Relaxed structures from a DFT study of a free-standing 0.49 nm diameter [110] nanowire of IrAl (Pm-3m); 6 atoms per repeat

They can include metastable forms, forms that only their symmetry keeps from distorting, and reference structures, such as a clean host or a free molecule. Many lattices were held, and may come from another functional.

A wire (3 Al and 3 Ir atoms), relaxed in PBEsol:
6
Lattice="4.2341 0 0 0 15.7 0 0 -7.85 13.5966" pbc="T F F"
Al 2.117 3.217 4.832
Ir 0 3.276 6.031
Ir 2.117 5.244 6.22
Al 0 5.31 7.451
Al 2.117 3.222 7.556
Ir 0 3.282 8.7

A wire (3 Al and 3 Ir atoms), relaxed in r2SCAN:
6
Lattice="4.2341 0 0 0 15.7 0 0 -7.85 13.5966" pbc="T F F"
Al 2.117 3.235 4.842
Ir 0 3.243 6.017
Ir 2.117 5.277 6.213
Al 0 5.26 7.434
Al 2.117 3.277 7.565
Ir 0 3.259 8.719
